Relaxed crystal structures

Ba3Br4Cl2 (P1), relaxed in r2SCAN+rVV10:
{"group": "P1", "cell": {"a": 8.172, "b": 10.782, "c": 13.654, "alpha": 71.75, "beta": 89.88, "gamma": 89.85}, "sites": [["Ba", "1a", 0, 0, 0], ["Ba", "1a", 0.0016, 0.3264, 0.6621], ["Ba", "1a", 0.002, 0.6593, 0.3288], ["Ba", "1a", 0.4854, 0.9942, 0.2475], ["Ba", "1a", 0.4864, 0.3291, 0.9122], ["Ba", "1a", 0.4865, 0.6613, 0.5803], ["Ba", "1a", 0.5003, 0.8172, 0.9074], ["Ba", "1a", 0.5116, 0.1514, 0.5751], ["Ba", "1a", 0.5115, 0.4846, 0.2417], ["Ba", "1a", 0.9854, 0.1609, 0.3304], ["Ba", "1a", 0.9862, 0.4876, 0.9986], ["Ba", "1a", 0.9862, 0.8275, 0.6568], ["Br", "1a", 0.2171, 0.3524, 0.4253], ["Br", "1a", 0.218, 0.0218, 0.7557], ["Br", "1a", 0.2178, 0.683, 0.0951], ["Br", "1a", 0.2767, 0.6249, 0.8112], ["Br", "1a", 0.2784, 0.2913, 0.1465], ["Br", "1a", 0.2792, 0.9602, 0.4783], ["Br", "1a", 0.3914, 0.3627, 0.6795], ["Br", "1a", 0.3919, 0.6949, 0.3476], ["Br", "1a", 0.3913, 0.0291, 0.014], ["Br", "1a", 0.7187, 0.1297, 0.8129], ["Br", "1a", 0.7196, 0.4597, 0.4788], ["Br", "1a", 0.7187, 0.7943, 0.148], ["Br", "1a", 0.7755, 0.1934, 0.0965], ["Br", "1a", 0.7773, 0.5246, 0.761], ["Br", "1a", 0.777, 0.8582, 0.4284], ["Br", "1a", 0.8932, 0.7875, 0.8924], ["Cl", "1a", 0.102, 0.6194, 0.5581], ["Cl", "1a", 0.1013, 0.9536, 0.2283], ["Cl", "1a", 0.1026, 0.2878, 0.8919], ["Cl", "1a", 0.6067, 0.1968, 0.348], ["Cl", "1a", 0.6054, 0.5302, 0.0144], ["Cl", "1a", 0.606, 0.8639, 0.6807], ["Cl", "1a", 0.8906, 0.1188, 0.5584], ["Cl", "1a", 0.8905, 0.4514, 0.2257]]}

Ba2Sc2O5 (Pbam), relaxed in r2SCAN+rVV10:
{"group": "Pbam", "cell": {"a": 5.939, "b": 11.749, "c": 3.989}, "sites": [["Ba", "4g", 0.2323, 0.127, 0], ["Sc", "4h", 0.2388, 0.868, 0.5], ["O", "2b", 0, 0, 0.5], ["O", "4g", 0.1914, 0.4015, 0], ["O", "4h", 0.0227, 0.7415, 0.5]]}

Ba2Sc2O5 (Ima2), relaxed in r2SCAN+rVV10:
{"group": "Ima2", "cell": {"a": 16.268, "b": 6.039, "c": 5.912}, "sites": [["Ba", "8c", 0.1092, 0.0127, 0.5], ["Sc", "4a", 0, 0, 0.0032], ["Sc", "4b", 0.25, 0.9336, 0.9747], ["O", "8c", 0.9922, 0.2532, 0.2512], ["O", "8c", 0.1369, 0.0498, 0.0152], ["O", "4b", 0.25, 0.8426, 0.6545]]}

Ba2Sc2O5 (Pbam), relaxed in r2SCANh:
{"group": "Pbam", "cell": {"a": 5.958, "b": 11.789, "c": 3.992}, "sites": [["Ba", "4g", 0.2347, 0.1263, 0], ["Sc", "4h", 0.236, 0.8673, 0.5], ["O", "2b", 0, 0, 0.5], ["O", "4g", 0.1937, 0.4011, 0], ["O", "4h", 0.0195, 0.7419, 0.5]]}

Ba2Sc2O5 (Ima2), relaxed in r2SCANh:
{"group": "Ima2", "cell": {"a": 16.283, "b": 6.054, "c": 5.926}, "sites": [["Ba", "8c", 0.109, 0.0137, 0.5], ["Sc", "4a", 0, 0, 0.0031], ["Sc", "4b", 0.25, 0.9321, 0.9731], ["O", "8c", 0.9925, 0.253, 0.2512], ["O", "8c", 0.1372, 0.0489, 0.0144], ["O", "4b", 0.25, 0.8429, 0.6531]]}

Ba2P2TeO9 (P-1), relaxed in r2SCAN+rVV10:
{"group": "P-1", "cell": {"a": 6.91, "b": 7.363, "c": 8.844, "alpha": 76.87, "beta": 79.99, "gamma": 75.73}, "sites": [["Ba", "2i", 0.1048, 0.3825, 0.2448], ["Ba", "2i", 0.3684, 0.8053, 0.4175], ["P", "2i", 0.1359, 0.1235, 0.647], ["P", "2i", 0.3757, 0.5206, 0.8162], ["Te", "2i", 0.3486, 0.8895, 0.9572], ["O", "2i", 0.0394, 0.7044, 0.3537], ["O", "2i", 0.065, 0.9365, 0.6769], ["O", "2i", 0.1971, 0.5275, 0.9412], ["O", "2i", 0.2704, 0.1162, 0.7803], ["O", "2i", 0.2822, 0.1479, 0.495], ["O", "2i", 0.3273, 0.5188, 0.6553], ["O", "2i", 0.38, 0.0722, 0.1013], ["O", "2i", 0.4464, 0.6517, 0.144], ["O", "2i", 0.4651, 0.7045, 0.8007]]}

Ba3(PO4)2 (R-3m), relaxed in r2SCAN+rVV10:
{"group": "R-3m", "cell": {"a": 5.581, "c": 20.948}, "sites": [["Ba", "3a", 0, 0, 0], ["Ba", "6c", 0, 0, 0.2082], ["P", "6c", 0, 0, 0.4076], ["O", "6c", 0, 0, 0.3342], ["O", "18h", 0.8492, 0.1508, 0.4329]]}

Ba2Mg3H10 (C2/m), relaxed in r2SCAN+rVV10:
{"group": "C2/m", "cell": {"a": 17.885, "b": 5.82, "c": 7.782, "beta": 111.95}, "sites": [["Ba", "4i", 0.1148, 0, 0.7234], ["Ba", "4i", 0.2154, 0, 0.3072], ["Mg", "4g", 0, 0.2455, 0], ["Mg", "4i", 0.3267, 0, 0.9873], ["Mg", "4i", 0.4269, 0, 0.555], ["H", "4e", 0.25, 0.25, 0], ["H", "4h", 0, 0.2804, 0.5], ["H", "4i", 0.0228, 0, 0.1824], ["H", "4i", 0.2669, 0, 0.7239], ["H", "4i", 0.3654, 0, 0.2558], ["H", "4i", 0.4777, 0, 0.8234], ["H", "8j", 0.1099, 0.2397, 0.0185], ["H", "8j", 0.1501, 0.2635, 0.4839]]}

Ba3Br4Cl2 (P1), relaxed in r2SCAN:
{"group": "P1", "cell": {"a": 8.255, "b": 10.857, "c": 13.763, "alpha": 71.91, "beta": 89.88, "gamma": 89.84}, "sites": [["Ba", "1a", 0, 0, 0], ["Ba", "1a", 0.0019, 0.3261, 0.6619], ["Ba", "1a", 0.0025, 0.6589, 0.3287], ["Ba", "1a", 0.4848, 0.9925, 0.2466], ["Ba", "1a", 0.4859, 0.3273, 0.9112], ["Ba", "1a", 0.486, 0.6596, 0.5793], ["Ba", "1a", 0.5005, 0.8149, 0.9062], ["Ba", "1a", 0.512, 0.1494, 0.574], ["Ba", "1a", 0.512, 0.4825, 0.2406], ["Ba", "1a", 0.9849, 0.1604, 0.3301], ["Ba", "1a", 0.9858, 0.487, 0.9985], ["Ba", "1a", 0.9857, 0.8272, 0.6564], ["Br", "1a", 0.2181, 0.3504, 0.4242], ["Br", "1a", 0.2197, 0.0196, 0.7542], ["Br", "1a", 0.2194, 0.6803, 0.0941], ["Br", "1a", 0.2767, 0.6238, 0.8107], ["Br", "1a", 0.278, 0.2903, 0.1459], ["Br", "1a", 0.2788, 0.9592, 0.4777], ["Br", "1a", 0.3911, 0.361, 0.6786], ["Br", "1a", 0.3918, 0.6932, 0.3467], ["Br", "1a", 0.3909, 0.0272, 0.013], ["Br", "1a", 0.7205, 0.13, 0.8126], ["Br", "1a", 0.7213, 0.4594, 0.4786], ["Br", "1a", 0.7206, 0.7941, 0.1483], ["Br", "1a", 0.7749, 0.1921, 0.0956], ["Br", "1a", 0.7763, 0.5232, 0.7601], ["Br", "1a", 0.7764, 0.8566, 0.4279], ["Br", "1a", 0.893, 0.7869, 0.8921], ["Cl", "1a", 0.1024, 0.6187, 0.5578], ["Cl", "1a", 0.1017, 0.953, 0.2278], ["Cl", "1a", 0.103, 0.2871, 0.8916], ["Cl", "1a", 0.6071, 0.1952, 0.3472], ["Cl", "1a", 0.6059, 0.5286, 0.0136], ["Cl", "1a", 0.6064, 0.8624, 0.6798], ["Cl", "1a", 0.8902, 0.1181, 0.558], ["Cl", "1a", 0.8901, 0.4506, 0.2253]]}
